Relaxed structures: Fm-3m KF(100) on F-43m GaN(110)

6 cells of KF(100) on 6 of GaN(110), with [011] along [1-1-1]; the film is strained by +4.4% and −1.6% in the plane and −0.3% along its normal. The learned potential PET-MAD placed the film on the substrate, for up to three pairs of terminations. DFT then relaxed up to 6 Å on each side of the interface, with the rest of the substrate held and the rest of the film rigid, and the same atoms of each slab alone.

The interface (42 F, 72 Ga, 42 K and 72 N atoms), relaxed in r2SCAN+rVV10:
228
Lattice="6.359 4.4965 0 -6.359 8.993 0 0 0 50.4" pbc="T T F"
N 0.003 3.362 7.163
N 3.182 3.362 7.163
N -3.177 7.858 7.163
N 0.003 7.858 7.163
N 3.182 7.858 7.163
N 0.003 12.355 7.163
Ga -1.588 2.466 7.391
Ga 1.592 2.466 7.391
Ga -4.767 6.962 7.391
Ga -1.588 6.962 7.391
Ga 1.592 6.962 7.391
Ga -1.588 11.459 7.391
Ga 0.002 0.015 8.721
Ga -3.177 4.512 8.721
Ga 0.002 4.512 8.721
Ga 3.182 4.512 8.721
Ga -3.177 9.008 8.721
Ga 0.002 9.008 8.721
N -1.588 5.612 8.761
N 1.591 5.612 8.761
N 4.771 5.612 8.761
N -4.768 10.109 8.761
N -1.588 10.109 8.761
N 1.591 10.109 8.761
N 0.001 3.382 10.346
N 3.18 3.382 10.346
N -3.179 7.878 10.346
N 0.001 7.878 10.346
N 3.18 7.878 10.346
N 0.001 12.375 10.346
Ga -1.589 2.258 10.373
Ga 1.591 2.258 10.373
Ga -4.768 6.754 10.373
Ga -1.589 6.754 10.373
Ga 1.591 6.754 10.373
Ga -1.589 11.251 10.373
Ga 0 0 11.939
N 1.59 1.124 11.939
Ga -3.179 4.497 11.939
Ga 0 4.497 11.939
Ga 3.18 4.497 11.939
N -1.59 5.621 11.939
N 1.59 5.621 11.939
N 4.769 5.621 11.939
Ga -3.179 8.993 11.939
Ga 0 8.993 11.939
N -1.59 10.117 11.939
N 1.59 10.117 11.939
Ga -1.59 2.248 13.528
Ga 1.59 2.248 13.528
N 0 3.372 13.528
N 3.179 3.372 13.528
Ga -4.769 6.745 13.528
Ga -1.59 6.745 13.528
Ga 1.59 6.745 13.528
N -3.179 7.869 13.528
N 0 7.869 13.528
N 3.179 7.869 13.528
Ga -1.59 11.241 13.528
N 0 12.365 13.528
Ga 0 0 15.118
N 1.59 1.124 15.118
Ga -3.18 4.496 15.118
Ga 0 4.497 15.118
Ga 3.18 4.497 15.118
N -1.59 5.621 15.118
N 1.59 5.621 15.118
N 4.769 5.621 15.118
Ga -3.179 8.993 15.118
Ga 0 8.993 15.118
N -1.59 10.117 15.118
N 1.59 10.117 15.118
Ga -1.59 2.248 16.708
Ga 1.59 2.248 16.708
N 0 3.372 16.708
N 3.179 3.372 16.708
Ga -4.769 6.745 16.708
Ga -1.59 6.745 16.708
Ga 1.59 6.745 16.708
N -3.179 7.869 16.708
N 0 7.869 16.708
N 3.179 7.869 16.708
Ga -1.59 11.241 16.708
N 0 12.365 16.708
Ga 0 0 18.298
N 1.59 1.124 18.298
Ga -3.179 4.497 18.298
Ga 0 4.497 18.298
Ga 3.18 4.497 18.298
N -1.59 5.621 18.298
N 1.59 5.621 18.298
N 4.769 5.621 18.298
Ga -3.179 8.993 18.298
Ga 0 8.993 18.298
N -1.59 10.117 18.298
N 1.59 10.117 18.298
Ga 1.59 2.251 19.89
N -0.001 3.368 19.887
N 3.18 3.372 19.883
Ga -1.588 6.736 19.887
Ga 1.596 6.74 19.888
Ga 4.765 6.742 19.896
N -3.178 7.864 19.876
N 0.001 7.859 19.868
N 3.179 7.87 19.889
Ga -1.59 11.247 19.88
Ga 1.591 11.237 19.889
N 0.003 12.366 19.885
Ga -3.18 9.004 21.433
Ga 0.008 8.994 21.427
Ga -0.002 0.01 21.46
N 1.587 1.132 21.486
Ga -3.176 4.494 21.486
Ga 0.002 4.497 21.463
Ga 3.179 4.5 21.47
N -1.588 5.62 21.469
N 1.592 5.621 21.469
N 4.769 5.628 21.487
N -1.584 10.119 21.459
N 1.593 10.122 21.471
N 0.006 7.836 23.019
N -3.182 7.862 23.042
Ga 1.581 2.264 23.112
N 3.175 3.345 23.051
N -0.005 3.37 23.102
Ga -4.758 6.737 23.11
Ga -1.601 6.748 23.085
Ga 4.75 6.747 23.136
Ga 1.629 6.75 23.097
N 3.19 7.876 23.088
Ga -1.585 11.271 23.064
N 0.012 12.358 23.073
Ga 0.011 9.202 24.336
Ga 0.008 4.806 24.417
Ga -3.158 9.226 24.37
Ga -0.026 0.206 24.465
Ga -3.17 4.596 24.621
Ga 3.173 4.554 24.563
N -1.569 10.117 24.63
N 1.629 5.633 24.652
N 4.747 5.601 24.68
N -1.605 5.658 24.658
N -4.766 10.084 24.718
N 1.586 10.094 24.661
F 3.122 3.51 26.165
F 3.348 8.182 26.301
K 0.603 2.751 26.964
K -0.919 11.14 27.173
K 3.447 5.723 27.328
K -1.991 5.942 27.41
K 0.946 8.056 27.367
F 6.084 4.767 27.453
K -4.198 8.504 27.454
F -1.609 8.545 27.537
F 0.572 5.309 27.621
F 1.637 10.576 27.758
F 0.145 2.843 30.002
K 5.973 4.745 30.031
F 3.347 5.206 30.003
F -4.094 8.955 30.046
K 2.778 2.571 30.116
K 0.655 5.473 30.09
F -2.007 5.868 30.106
K 3.88 7.806 30.144
F 1.25 8.069 30.053
K -1.449 8.517 30.081
F -1.018 11.151 30.057
K 1.666 10.733 30.172
F 2.785 2.519 32.709
K 0.135 2.894 32.709
F 5.965 4.768 32.709
K 3.315 5.142 32.709
F 0.665 5.517 32.709
K -1.984 5.892 32.709
F 3.845 7.765 32.709
K 1.195 8.14 32.709
F -1.454 8.515 32.709
K -4.104 8.889 32.709
F 1.725 10.763 32.709
K -0.924 11.138 32.709
K 2.785 2.519 35.34
F 0.135 2.894 35.34
K 5.965 4.768 35.34
F 3.315 5.142 35.34
K 0.665 5.517 35.34
F -1.984 5.892 35.34
K 3.845 7.765 35.34
F 1.195 8.14 35.34
K -1.454 8.515 35.34
F -4.104 8.889 35.34
K 1.725 10.763 35.34
F -0.924 11.138 35.34
F 2.785 2.519 37.97
K 0.135 2.894 37.97
F 5.965 4.768 37.97
K 3.315 5.142 37.97
F 0.665 5.517 37.97
K -1.984 5.892 37.97
F 3.845 7.765 37.97
K 1.195 8.14 37.97
F -1.454 8.515 37.97
K -4.104 8.889 37.97
F 1.725 10.763 37.97
K -0.924 11.138 37.97
K 2.795 2.528 40.603
F 0.134 2.897 40.615
K 5.975 4.776 40.603
F 3.313 5.145 40.615
K 0.675 5.525 40.603
F -1.986 5.895 40.615
K 3.855 7.774 40.603
F 1.194 8.143 40.615
K -1.444 8.523 40.603
F -4.105 8.892 40.615
K 1.735 10.771 40.603
F -0.926 11.141 40.615
F 2.783 2.518 43.213
K 0.136 2.895 43.234
F 5.963 4.766 43.213
K 3.315 5.143 43.234
F 0.664 5.516 43.213
K -1.984 5.893 43.234
F 3.843 7.764 43.213
K 1.196 8.141 43.234
F -1.456 8.514 43.213
K -4.104 8.89 43.234
F 1.723 10.762 43.213
K -0.924 11.138 43.234

The strained slab of Fm-3m KF(100) alone (42 F and 42 K atoms), relaxed in r2SCAN+rVV10:
84
Lattice="6.359 4.4965 0 -6.359 8.993 0 0 0 28.8" pbc="T T F"
F 2.8 2.515 6.524
K 0.151 2.89 6.505
F 5.979 4.764 6.524
K 3.33 5.139 6.505
F 0.68 5.513 6.524
K -1.969 5.888 6.505
F 3.859 7.761 6.524
K 1.211 8.136 6.505
F -1.44 8.511 6.524
K -4.088 8.886 6.505
F 1.74 10.759 6.524
K -0.909 11.134 6.505
K 2.801 2.515 9.141
F 0.15 2.89 9.131
K 5.98 4.764 9.141
F 3.329 5.139 9.131
K 0.681 5.513 9.141
F -1.97 5.888 9.131
K 3.861 7.761 9.141
F 1.21 8.136 9.131
K -1.439 8.511 9.141
F -4.09 8.886 9.131
K 1.741 10.759 9.141
F -0.91 11.134 9.131
F 2.801 2.515 11.77
K 0.151 2.89 11.77
F 5.981 4.763 11.77
K 3.331 5.138 11.77
F 0.681 5.513 11.77
K -1.968 5.888 11.77
F 3.861 7.761 11.77
K 1.211 8.136 11.77
F -1.438 8.511 11.77
K -4.088 8.885 11.77
F 1.741 10.759 11.77
K -0.908 11.133 11.77
K 2.801 2.515 14.4
F 0.151 2.89 14.4
K 5.981 4.763 14.4
F 3.331 5.138 14.4
K 0.681 5.513 14.4
F -1.968 5.888 14.4
K 3.861 7.761 14.4
F 1.211 8.136 14.4
K -1.438 8.511 14.4
F -4.088 8.885 14.4
K 1.741 10.759 14.4
F -0.908 11.133 14.4
F 2.801 2.515 17.03
K 0.151 2.89 17.03
F 5.981 4.763 17.03
K 3.331 5.138 17.03
F 0.681 5.513 17.03
K -1.968 5.888 17.03
F 3.861 7.761 17.03
K 1.211 8.136 17.03
F -1.438 8.511 17.03
K -4.088 8.885 17.03
F 1.741 10.759 17.03
K -0.908 11.133 17.03
K 2.811 2.523 19.663
F 0.15 2.893 19.676
K 5.99 4.772 19.663
F 3.329 5.141 19.676
K 0.691 5.521 19.663
F -1.97 5.891 19.676
K 3.871 7.769 19.663
F 1.21 8.139 19.676
K -1.428 8.519 19.663
F -4.09 8.888 19.676
K 1.751 10.767 19.663
F -0.91 11.136 19.676
F 2.799 2.514 22.273
K 0.152 2.891 22.295
F 5.979 4.762 22.273
K 3.331 5.139 22.295
F 0.679 5.512 22.273
K -1.968 5.888 22.295
F 3.859 7.76 22.273
K 1.212 8.136 22.295
F -1.44 8.509 22.273
K -4.088 8.886 22.295
F 1.739 10.758 22.273
K -0.908 11.134 22.295
